Relaxed surfaces of Tm6BiO12 (R-3)

Miller indices refer to the conventional cell with roughly a = 9.9 Å, c = 9.3 Å. A slab's termination, or an adsorbate's site, needn't be the most stable one. Unless it was free, the lattice is the bulk crystal's, which may come from another functional.

A (0001) slab with N added as an adsorbate (3 Bi, 1 N, 36 O and 18 Tm atoms, net moment 1.4 μB), relaxed in RPBE with the first 35 atoms held:
58
Lattice="9.9296 0 0 4.9648 8.5993 0 0 0 23.6419" pbc="T T F"
O 1.944 0.448 6.512
O 8.57 1.459 6.512
O 4.381 6.692 6.512
O 11.158 4.171 6.904
O 7.963 5.45 6.904
O 10.668 7.578 6.904
Bi 0 0 7.335
Tm 9.081 3.564 7.343
Tm 12.232 6.083 7.343
Tm 8.475 7.552 7.343
Tm 6.514 0.959 7.717
Tm 2.538 2.478 7.717
Tm 5.841 5.162 7.717
O 4.238 1.048 7.973
O 6.903 3.147 7.973
O 3.753 4.405 7.973
O 10.491 1.749 8.556
O 6.199 7.238 8.556
O 13.098 8.211 8.556
O 9.208 4.002 9.519
O 11.79 5.974 9.519
O 8.791 7.223 9.519
O 6.246 1.235 9.918
O 2.911 2.573 9.918
O 5.737 4.791 9.918
Tm 4.143 0.725 10.371
Tm 7.231 3.225 10.371
Tm 3.521 4.649 10.371
Bi 9.93 5.733 10.571
Tm 10.752 2.142 10.771
Tm 6.409 6.816 10.771
Tm 12.628 8.24 10.771
O 2.053 0.294 11.223
O 8.649 1.631 11.223
O 4.192 6.674 11.223
O 11.018 4.215 11.662
O 8.071 5.549 11.662
O 10.7 7.435 11.662
O 4.359 0.943 12.742
O 6.933 3.303 12.742
O 3.602 4.352 12.742
O 10.557 1.9 13.27
O 6.297 7.105 13.27
O 12.935 8.193 13.27
Tm 2.28 0.512 13.389
Tm 8.347 1.718 13.389
Tm 4.268 6.369 13.389
Tm 11.531 3.844 13.758
Tm 7.493 5.291 13.758
Tm 10.765 8.064 13.758
Bi 4.965 2.866 14.017
O 9.461 4.478 14.635
O 11.251 5.954 14.635
O 9.077 6.766 14.635
O 6.45 1.362 14.706
O 2.92 2.333 14.706
O 5.525 4.905 14.706
N 9.93 5.733 15.247

A (0001) slab with N added as an adsorbate (3 Bi, 1 N, 36 O and 18 Tm atoms, net moment 1.8 μB), relaxed in RPBE with the first 35 atoms held:
58
Lattice="9.9296 0 0 4.9648 8.5993 0 0 0 23.6419" pbc="T T F"
O 1.944 0.448 6.512
O 8.57 1.459 6.512
O 4.381 6.692 6.512
O 11.158 4.171 6.904
O 7.963 5.45 6.904
O 10.668 7.578 6.904
Bi 0 0 7.335
Tm 9.081 3.564 7.343
Tm 12.232 6.083 7.343
Tm 8.475 7.552 7.343
Tm 6.514 0.959 7.717
Tm 2.538 2.478 7.717
Tm 5.841 5.162 7.717
O 4.238 1.048 7.973
O 6.903 3.147 7.973
O 3.753 4.405 7.973
O 10.491 1.749 8.556
O 6.199 7.238 8.556
O 13.098 8.211 8.556
O 9.208 4.002 9.519
O 11.79 5.974 9.519
O 8.791 7.223 9.519
O 6.246 1.235 9.918
O 2.911 2.573 9.918
O 5.737 4.791 9.918
Tm 4.143 0.725 10.371
Tm 7.231 3.225 10.371
Tm 3.521 4.649 10.371
Bi 9.93 5.733 10.571
Tm 10.752 2.142 10.771
Tm 6.409 6.816 10.771
Tm 12.628 8.24 10.771
O 2.053 0.294 11.223
O 8.649 1.631 11.223
O 4.192 6.674 11.223
O 11.066 4.25 11.679
O 8.122 5.541 11.681
O 10.763 7.44 11.728
O 4.391 1.091 12.633
O 6.765 3.298 12.601
O 3.715 4.226 12.624
O 6.233 7.044 13.128
O 10.65 1.837 13.212
Tm 2.359 0.379 13.404
Tm 4.339 6.197 13.403
Tm 8.392 2.051 13.497
Bi 4.967 2.908 13.838
Tm 11.352 3.76 13.79
Tm 7.679 5.451 13.848
Tm 10.53 8.138 13.785
O 13.099 8.185 13.799
O 9.21 3.914 14.28
O 8.681 7.365 14.337
O 12.052 6.298 14.48
O 6.346 1.485 14.614
O 3.048 2.438 14.668
O 5.597 4.792 14.66
N 12.697 7.407 14.968

A (0001) slab with N added as an adsorbate (3 Bi, 1 N, 36 O and 18 Tm atoms, net moment 1.9 μB), relaxed in RPBE with the first 35 atoms held:
58
Lattice="9.9296 0 0 4.9648 8.5993 0 0 0 23.6419" pbc="T T F"
O 1.944 0.448 6.512
O 8.57 1.459 6.512
O 4.381 6.692 6.512
O 11.158 4.171 6.904
O 7.963 5.45 6.904
O 10.668 7.578 6.904
Bi 0 0 7.335
Tm 9.081 3.564 7.343
Tm 12.232 6.083 7.343
Tm 8.475 7.552 7.343
Tm 6.514 0.959 7.717
Tm 2.538 2.478 7.717
Tm 5.841 5.162 7.717
O 4.238 1.048 7.973
O 6.903 3.147 7.973
O 3.753 4.405 7.973
O 10.491 1.749 8.556
O 6.199 7.238 8.556
O 13.098 8.211 8.556
O 9.208 4.002 9.519
O 11.79 5.974 9.519
O 8.791 7.223 9.519
O 6.246 1.235 9.918
O 2.911 2.573 9.918
O 5.737 4.791 9.918
Tm 4.143 0.725 10.371
Tm 7.231 3.225 10.371
Tm 3.521 4.649 10.371
Bi 9.93 5.733 10.571
Tm 10.752 2.142 10.771
Tm 6.409 6.816 10.771
Tm 12.628 8.24 10.771
O 2.053 0.294 11.223
O 8.649 1.631 11.223
O 4.192 6.674 11.223
O 11.047 4.23 11.641
O 8.112 5.539 11.664
O 10.661 7.455 11.656
O 4.313 1.124 12.691
O 6.771 3.309 12.664
O 3.707 4.231 12.781
O 13.005 8.343 13.132
O 6.158 6.941 13.162
Tm 2.34 0.191 13.347
Tm 4.022 6.412 13.384
O 10.874 1.838 13.464
Tm 8.463 1.905 13.452
Bi 5.097 2.761 13.822
Tm 11.26 4.048 13.76
Tm 10.831 7.874 13.838
Tm 7.774 5.494 13.853
O 9.192 3.93 14.231
O 11.899 6.041 14.299
O 8.749 7.333 14.308
O 6.555 1.292 14.647
O 5.856 5.047 15.238
N 5.604 4.79 16.532
O 4.591 4.146 16.736

A (0001) slab (3 Bi, 36 O and 18 Tm atoms, net moment 2.8 μB), relaxed in RPBE with the first 35 atoms held:
57
Lattice="9.9296 0 0 4.9648 8.5993 0 0 0 23.6419" pbc="T T F"
O 1.944 0.448 6.512
O 8.57 1.459 6.512
O 4.381 6.692 6.512
O 11.158 4.171 6.904
O 7.963 5.45 6.904
O 10.668 7.578 6.904
Bi 0 0 7.335
Tm 9.081 3.564 7.343
Tm 12.232 6.083 7.343
Tm 8.475 7.552 7.343
Tm 6.514 0.959 7.717
Tm 2.538 2.478 7.717
Tm 5.841 5.162 7.717
O 4.238 1.048 7.973
O 6.903 3.147 7.973
O 3.753 4.405 7.973
O 10.491 1.749 8.556
O 6.199 7.238 8.556
O 13.098 8.211 8.556
O 9.208 4.002 9.519
O 11.79 5.974 9.519
O 8.791 7.223 9.519
O 6.246 1.235 9.918
O 2.911 2.573 9.918
O 5.737 4.791 9.918
Tm 4.143 0.725 10.371
Tm 7.231 3.225 10.371
Tm 3.521 4.649 10.371
Bi 9.93 5.733 10.571
Tm 10.752 2.142 10.771
Tm 6.409 6.816 10.771
Tm 12.628 8.24 10.771
O 2.053 0.294 11.223
O 8.649 1.631 11.223
O 4.192 6.674 11.223
O 11.065 4.241 11.623
O 8.071 5.495 11.624
O 10.653 7.46 11.624
O 4.404 1.114 12.586
O 6.761 3.255 12.585
O 3.73 4.229 12.586
O 10.655 1.818 13.169
O 6.176 7.063 13.17
O 12.957 8.318 13.17
Tm 2.428 0.387 13.425
Tm 8.377 1.908 13.426
Tm 4.089 6.305 13.425
Bi 4.965 2.868 13.808
Tm 11.381 3.917 13.797
Tm 7.63 5.386 13.798
Tm 10.778 7.9 13.798
O 9.191 3.889 14.236
O 11.895 6.017 14.237
O 8.702 7.294 14.238
O 6.326 1.409 14.63
O 3.021 2.418 14.629
O 5.549 4.775 14.63

A (0001) slab (4 Bi, 48 O and 24 Tm atoms, net moment 3.9 μB), relaxed in r2SCAN:
76
Lattice="9.7478 0 0 4.8739 8.4419 0 0 0 26.5126" pbc="T T F"
O 1.904 0.452 7.738
O 8.405 1.423 7.738
O 4.313 6.567 7.738
O 10.984 4.112 8.143
O 7.817 5.315 8.143
O 10.442 7.456 8.143
Bi 0 0 8.537
Tm 8.949 3.452 8.573
Tm 12.032 6.024 8.573
Tm 8.263 7.407 8.573
Tm 6.413 0.954 8.926
Tm 2.494 2.411 8.926
Tm 5.715 5.076 8.926
O 4.171 1.002 9.199
O 6.794 3.111 9.199
O 3.656 4.328 9.199
O 10.285 1.727 9.715
O 6.101 7.113 9.715
O 12.858 8.043 9.715
O 9.1 3.909 10.703
O 11.56 5.927 10.703
O 8.583 7.048 10.703
O 6.124 1.232 11.09
O 2.879 2.522 11.09
O 5.618 4.687 11.09
Tm 4.053 0.667 11.562
Tm 7.143 3.177 11.562
Tm 3.425 4.598 11.562
Bi 9.748 5.628 11.731
Tm 10.555 2.129 11.924
Tm 6.315 6.679 11.924
Tm 12.374 8.076 11.924
O 1.991 0.288 12.322
O 8.504 1.58 12.322
O 4.128 6.574 12.322
O 10.926 4.242 12.766
O 7.958 5.3 12.766
O 10.359 7.342 12.766
O 4.263 1.1 13.747
O 6.664 3.141 13.747
O 3.695 4.2 13.747
O 10.494 1.868 14.191
O 6.118 6.862 14.191
O 12.631 8.154 14.191
Tm 2.247 0.366 14.588
Tm 8.307 1.763 14.588
Tm 4.067 6.312 14.588
Bi 4.874 2.814 14.782
Tm 11.197 3.844 14.951
Tm 7.478 5.265 14.951
Tm 10.568 7.775 14.951
O 9.003 3.754 15.423
O 11.743 5.92 15.423
O 8.498 7.209 15.423
O 6.039 1.394 15.81
O 3.062 2.515 15.81
O 5.521 4.533 15.81
O 1.764 0.399 16.798
O 8.52 1.328 16.798
O 4.337 6.715 16.798
O 10.966 4.113 17.314
O 7.827 5.33 17.314
O 10.45 7.44 17.314
Tm 8.907 3.365 17.586
Tm 12.128 6.031 17.586
Tm 8.209 7.488 17.586
Tm 6.359 1.034 17.94
Tm 2.59 2.417 17.94
Tm 5.672 4.99 17.94
Bi 0 0 17.976
O 4.18 0.986 18.37
O 6.804 3.127 18.37
O 3.638 4.329 18.37
O 10.309 1.875 18.774
O 6.217 7.019 18.774
O 12.718 7.99 18.774

A (21-31) slab (4 Bi, 48 O and 24 Tm atoms, net moment 4 μB), relaxed in r2SCAN:
76
Lattice="6.4016 0 0 3.0598 13.0163 0 0 0 26.2382" pbc="T T F"
O 5.287 5.613 7.666
O 2.081 7.249 7.718
O 2.094 3.854 7.943
O 5.127 9.462 7.9
O 8.724 11.074 8.063
O 5.053 12.72 8.068
Tm 6.149 7.49 8.356
Tm 6.488 11.053 8.568
Tm 2.883 1.99 8.716
Tm 6.484 4.055 8.688
Tm 3.329 5.441 8.704
Tm 3.092 9.059 8.739
Bi 3.105 12.905 8.686
O 0.605 1.861 8.899
O 4.407 0.286 8.979
O 4.439 3.528 9.229
O 7.306 9.069 9.396
O 7.26 5.994 9.55
O 4.311 7.362 9.519
O 6.183 11.229 10.62
O 3.256 12.696 10.703
O 2.939 1.936 10.83
O 3.169 9.529 10.831
O 6.719 3.672 11.004
O 3.043 5.224 11.008
Tm 4.12 0.048 11.388
Tm 4.448 3.546 11.473
Bi 7.474 5.571 11.607
Tm 7.445 9.532 11.6
Tm 0.993 1.572 11.741
Tm 4.018 7.562 11.692
Tm 4.306 11.066 11.895
O 5.456 5.865 12.103
O 1.779 7.462 12.129
O 5.44 9.168 12.314
O 5.267 1.613 12.364
O 8.201 11.452 12.584
O 5.336 12.921 12.608
O 4.125 3.746 13.63
O 1.261 5.214 13.654
O 1.135 2.037 13.874
O 4.022 7.498 13.924
O 7.682 9.205 14.109
O 4.005 10.801 14.135
Tm 5.155 5.601 14.343
Tm 5.409 2.078 14.497
Tm 5.444 9.105 14.546
Tm 2.016 7.134 14.638
Bi 8.389 11.095 14.631
Tm 1.953 0.104 14.765
Tm 2.282 3.602 14.851
O 6.418 11.442 15.23
O 9.144 12.994 15.234
O 3.463 1.714 15.408
O 6.292 7.137 15.407
O 6.206 3.97 15.535
O 3.278 5.437 15.619
O 5.15 9.304 16.719
O 8.603 10.672 16.688
O 2.155 7.598 16.842
O 1.963 0.122 17.009
O 5.796 1.789 17.339
O 1.994 3.364 17.26
Tm 3.518 1.66 17.522
Tm 6.369 7.607 17.499
Tm 6.132 11.225 17.535
Tm 2.978 12.612 17.55
Bi 6.357 3.762 17.552
Tm 2.974 5.613 17.67
Tm 3.312 9.176 17.883
O 4.408 3.946 18.171
O 7.139 5.592 18.176
O 4.335 7.204 18.338
O 7.368 12.812 18.295
O 7.38 9.417 18.52
O 4.175 11.053 18.572
